Relaxed structures: P63/mmc Pt2B(0001) on Fd-3m Si(111)

12 cells of Pt2B(0001) on 7 of Si(111), with [01-10] along [2-31]; the film is strained by +0.3% and +0.3% in the plane and −0.1% along its normal. The learned potential PET-MAD placed the film on the substrate, for up to three pairs of terminations. DFT then relaxed up to 6 Å on each side of the interface, with the rest of the substrate held and the rest of the film rigid, and the same atoms of each slab alone.

The interface (36 B, 7 H, 72 Pt and 112 Si atoms), relaxed in r2SCAN+rVV10:
227
Lattice="-1.9202 9.9774 0 -7.6806 -6.6516 0 0 0 53.76" pbc="T T F"
H -5.749 -3.32 7.138
H -7.669 0.006 7.138
H -3.829 0.006 7.138
H -9.589 3.332 7.138
H -5.749 3.332 7.138
H -1.909 3.332 7.138
H -3.829 6.657 7.138
Si -5.752 -3.322 8.632
Si -7.672 0.004 8.632
Si -3.832 0.004 8.632
Si -9.592 3.33 8.632
Si -5.752 3.33 8.632
Si -1.911 3.33 8.632
Si -3.832 6.655 8.632
Si -7.673 -2.215 9.388
Si -3.833 -2.215 9.388
Si -5.753 1.111 9.388
Si -1.913 1.111 9.388
Si -7.673 4.437 9.388
Si -3.833 4.437 9.388
Si -1.912 7.763 9.388
Si -7.671 -2.214 11.737
Si -3.831 -2.214 11.737
Si -5.751 1.112 11.737
Si -1.911 1.112 11.737
Si -7.671 4.438 11.737
Si -3.831 4.438 11.737
Si -1.911 7.764 11.737
Si -7.671 -4.431 12.517
Si -5.751 -1.106 12.517
Si -1.911 -1.106 12.517
Si -7.671 2.22 12.517
Si -3.831 2.22 12.517
Si -5.751 5.546 12.517
Si -1.91 5.546 12.517
Si -7.681 -4.434 14.864
Si -5.76 -1.109 14.864
Si -1.92 -1.109 14.864
Si -7.681 2.217 14.864
Si -3.84 2.217 14.864
Si -5.76 5.543 14.864
Si -1.92 5.543 14.864
Si -5.76 -3.326 15.647
Si -7.681 0 15.647
Si -3.84 0 15.647
Si 0 0 15.647
Si -5.76 3.326 15.647
Si -1.92 3.326 15.647
Si -3.84 6.652 15.647
Si -5.76 -3.326 17.999
Si -7.681 0 17.999
Si -3.84 0 17.999
Si 0 0 17.999
Si -5.76 3.326 17.999
Si -1.92 3.326 17.999
Si -3.84 6.652 17.999
Si -7.681 -2.217 18.783
Si -3.84 -2.217 18.783
Si -5.76 1.109 18.783
Si -1.92 1.109 18.783
Si -7.681 4.434 18.783
Si -3.84 4.434 18.783
Si -1.92 7.76 18.783
Si -7.681 -2.217 21.135
Si -3.84 -2.217 21.135
Si -5.76 1.109 21.135
Si -1.92 1.109 21.135
Si -7.681 4.434 21.135
Si -3.84 4.434 21.135
Si -1.92 7.76 21.135
Si -7.681 -4.434 21.919
Si -5.76 -1.109 21.919
Si -1.92 -1.109 21.919
Si -7.681 2.217 21.919
Si -3.84 2.217 21.919
Si -5.76 5.543 21.919
Si -1.92 5.543 21.919
Si -7.681 -4.434 24.27
Si -5.76 -1.109 24.27
Si -1.92 -1.109 24.27
Si -7.681 2.217 24.27
Si -3.84 2.217 24.27
Si -5.76 5.543 24.27
Si -1.92 5.543 24.27
Si -5.76 -3.326 25.054
Si -7.681 0 25.054
Si -3.84 0 25.054
Si 0 0 25.054
Si -5.76 3.326 25.054
Si -1.92 3.326 25.054
Si -3.84 6.652 25.054
Si -7.673 -6.646 27.401
Si -5.772 -3.326 27.399
Si -7.67 -0.012 27.415
Si -3.838 0.01 27.414
Si -5.774 3.319 27.415
Si -1.917 3.311 27.401
Si -3.84 6.651 27.417
Si -7.69 -2.234 28.203
Si -3.859 -2.21 28.169
Si -5.759 1.106 28.225
Si -1.904 1.102 28.208
Si -7.689 4.448 28.205
Si -3.84 4.415 28.167
Si -1.903 7.768 28.17
Si -3.882 -2.21 30.521
Si -3.829 4.381 30.516
Si -1.881 7.778 30.521
Si -7.714 -2.237 30.576
Si -5.757 1.096 30.609
Si -1.892 1.067 30.585
Si -7.667 4.458 30.582
Si -1.926 -1.174 31.299
Si -5.713 5.554 31.293
Si -1.957 5.563 31.295
Si -5.832 -1.123 31.443
Si -3.8 2.156 31.425
Si -7.649 2.268 31.434
Si -7.681 -4.441 31.468
Pt -6.149 -5.002 33.525
Pt -7.994 -2.877 33.538
Pt -1.242 1.116 33.521
Pt -5.059 -2.137 33.59
Pt -2.128 -1.613 33.632
Pt -6.945 -0.169 33.605
Pt -4.092 0.639 33.592
Pt -8.877 2.073 33.596
Pt -6.227 2.73 33.592
Pt -3.339 3.269 33.593
Pt -5.248 5.558 33.63
Pt -2.207 5.925 33.635
B -7.368 -6.179 34.914
B -6.355 -3.347 34.923
B -1.635 2.763 34.925
B -3.473 -2.774 35.043
B -8.288 -1.171 35.02
B -5.372 -0.557 35.038
B -2.552 -0.002 35.005
B -7.355 1.552 35.025
B -4.549 2.21 35.021
B -6.436 4.383 34.997
B -3.573 4.964 35.038
B -2.545 7.667 35.048
Pt -6.125 -5.035 36.327
Pt -7.973 -2.853 36.342
Pt -2.227 -1.658 36.349
Pt -1.257 1.106 36.33
Pt -3.181 3.278 36.35
Pt -5.168 5.497 36.348
Pt -2.22 6.017 36.349
Pt -5.135 -2.266 36.354
Pt -7.016 -0.07 36.374
Pt -4.139 0.563 36.377
Pt -8.964 2.194 36.352
Pt -6.12 2.731 36.37
Pt -7.317 -6.159 38.731
Pt -6.357 -3.388 38.731
Pt -3.477 -2.833 38.731
Pt -8.277 -1.171 38.731
Pt -5.397 -0.616 38.731
Pt -2.517 -0.062 38.731
Pt -7.317 1.601 38.731
Pt -4.437 2.155 38.731
Pt -1.557 2.71 38.731
Pt -6.357 4.372 38.731
Pt -3.477 4.927 38.731
Pt -2.517 7.698 38.731
B -6.037 -5.051 40.114
B -7.958 -2.834 40.114
B -5.077 -2.28 40.114
B -2.197 -1.726 40.114
B -6.998 -0.063 40.114
B -4.117 0.492 40.114
B -1.237 1.046 40.114
B -8.918 2.155 40.114
B -6.037 2.709 40.114
B -3.157 3.263 40.114
B -5.077 5.48 40.114
B -2.197 6.035 40.114
Pt -7.318 -6.16 41.497
Pt -6.358 -3.389 41.497
Pt -3.477 -2.834 41.497
Pt -8.278 -1.171 41.497
Pt -5.398 -0.617 41.497
Pt -2.517 -0.063 41.497
Pt -7.318 1.6 41.497
Pt -4.438 2.155 41.497
Pt -1.557 2.709 41.497
Pt -6.358 4.372 41.497
Pt -3.477 4.926 41.497
Pt -2.517 7.697 41.497
Pt -6.035 -5.048 43.863
Pt -7.955 -2.831 43.863
Pt -5.075 -2.277 43.863
Pt -2.195 -1.722 43.863
Pt -6.995 -0.06 43.863
Pt -4.115 0.495 43.863
Pt -1.235 1.049 43.863
Pt -8.915 2.158 43.863
Pt -6.035 2.712 43.863
Pt -3.155 3.266 43.863
Pt -5.075 5.484 43.863
Pt -2.195 6.038 43.863
B -7.314 -6.162 45.312
B -6.354 -3.39 45.312
B -3.474 -2.836 45.312
B -8.274 -1.173 45.312
B -5.394 -0.619 45.312
B -2.514 -0.064 45.312
B -7.314 1.599 45.312
B -4.434 2.153 45.312
B -1.553 2.707 45.312
B -6.354 4.37 45.312
B -3.474 4.924 45.312
B -2.513 7.696 45.312
Pt -6.038 -5.058 46.646
Pt -7.958 -2.841 46.646
Pt -5.078 -2.286 46.646
Pt -2.197 -1.732 46.646
Pt -6.998 -0.069 46.646
Pt -4.117 0.485 46.646
Pt -1.237 1.04 46.646
Pt -8.918 2.148 46.646
Pt -6.038 2.703 46.646
Pt -3.157 3.257 46.646
Pt -5.078 5.474 46.646
Pt -2.197 6.028 46.646

The strained slab of P63/mmc Pt2B(0001) alone (36 B and 72 Pt atoms), relaxed in r2SCAN+rVV10:
108
Lattice="-1.9202 9.9774 0 -7.6806 -6.6516 0 0 0 26.88" pbc="T T F"
Pt -6.073 -5.032 6.892
Pt -7.996 -2.814 6.892
Pt -5.115 -2.261 6.891
Pt -2.233 -1.707 6.892
Pt -7.034 -0.043 6.892
Pt -4.152 0.508 6.891
Pt -1.272 1.065 6.892
Pt -8.953 2.175 6.892
Pt -6.072 2.726 6.892
Pt -3.193 3.281 6.891
Pt -5.114 5.499 6.891
Pt -2.235 6.055 6.892
B -7.357 -6.14 8.245
B -6.397 -3.368 8.244
B -3.517 -2.815 8.243
B -8.317 -1.151 8.244
B -5.437 -0.597 8.244
B -2.556 -0.043 8.245
B -7.356 1.62 8.245
B -4.476 2.174 8.244
B -1.597 2.728 8.244
B -6.397 4.391 8.243
B -3.517 4.946 8.243
B -2.557 7.717 8.244
Pt -6.096 -5.026 9.694
Pt -8.014 -2.81 9.694
Pt -5.134 -2.254 9.694
Pt -2.256 -1.699 9.694
Pt -7.055 -0.038 9.694
Pt -4.177 0.52 9.694
Pt -1.296 1.072 9.694
Pt -8.977 2.179 9.694
Pt -6.097 2.736 9.694
Pt -3.216 3.29 9.694
Pt -5.135 5.507 9.694
Pt -2.254 6.059 9.694
Pt -7.355 -6.141 12.058
Pt -6.395 -3.37 12.058
Pt -3.514 -2.815 12.058
Pt -8.315 -1.153 12.058
Pt -5.435 -0.598 12.058
Pt -2.554 -0.044 12.058
Pt -7.355 1.619 12.058
Pt -4.474 2.173 12.058
Pt -1.594 2.728 12.058
Pt -6.395 4.39 12.058
Pt -3.514 4.945 12.058
Pt -2.554 7.716 12.058
B -6.075 -5.034 13.441
B -7.995 -2.816 13.441
B -5.115 -2.262 13.441
B -2.235 -1.708 13.441
B -7.035 -0.045 13.441
B -4.155 0.509 13.441
B -1.274 1.064 13.441
B -8.955 2.172 13.441
B -6.075 2.727 13.441
B -3.195 3.281 13.441
B -5.115 5.498 13.441
B -2.235 6.053 13.441
Pt -7.355 -6.142 14.824
Pt -6.395 -3.371 14.824
Pt -3.515 -2.816 14.824
Pt -8.315 -1.153 14.824
Pt -5.435 -0.599 14.824
Pt -2.555 -0.045 14.824
Pt -7.355 1.618 14.824
Pt -4.475 2.172 14.824
Pt -1.595 2.727 14.824
Pt -6.395 4.39 14.824
Pt -3.515 4.944 14.824
Pt -2.555 7.715 14.824
Pt -6.073 -5.03 17.191
Pt -7.993 -2.813 17.191
Pt -5.112 -2.259 17.191
Pt -2.232 -1.705 17.191
Pt -7.033 -0.042 17.191
Pt -4.152 0.513 17.191
Pt -1.272 1.067 17.191
Pt -8.953 2.176 17.191
Pt -6.073 2.73 17.191
Pt -3.192 3.284 17.191
Pt -5.112 5.501 17.191
Pt -2.232 6.056 17.191
B -7.351 -6.144 18.639
B -6.391 -3.372 18.639
B -3.511 -2.818 18.639
B -8.311 -1.155 18.639
B -5.431 -0.601 18.639
B -2.551 -0.046 18.639
B -7.351 1.617 18.639
B -4.471 2.171 18.639
B -1.591 2.725 18.639
B -6.391 4.388 18.639
B -3.511 4.942 18.639
B -2.551 7.714 18.639
Pt -6.075 -5.04 19.973
Pt -7.995 -2.823 19.973
Pt -5.115 -2.268 19.973
Pt -2.235 -1.714 19.973
Pt -7.035 -0.051 19.973
Pt -4.155 0.503 19.973
Pt -1.275 1.058 19.973
Pt -8.955 2.166 19.973
Pt -6.075 2.72 19.973
Pt -3.195 3.275 19.973
Pt -5.115 5.492 19.973
Pt -2.235 6.046 19.973
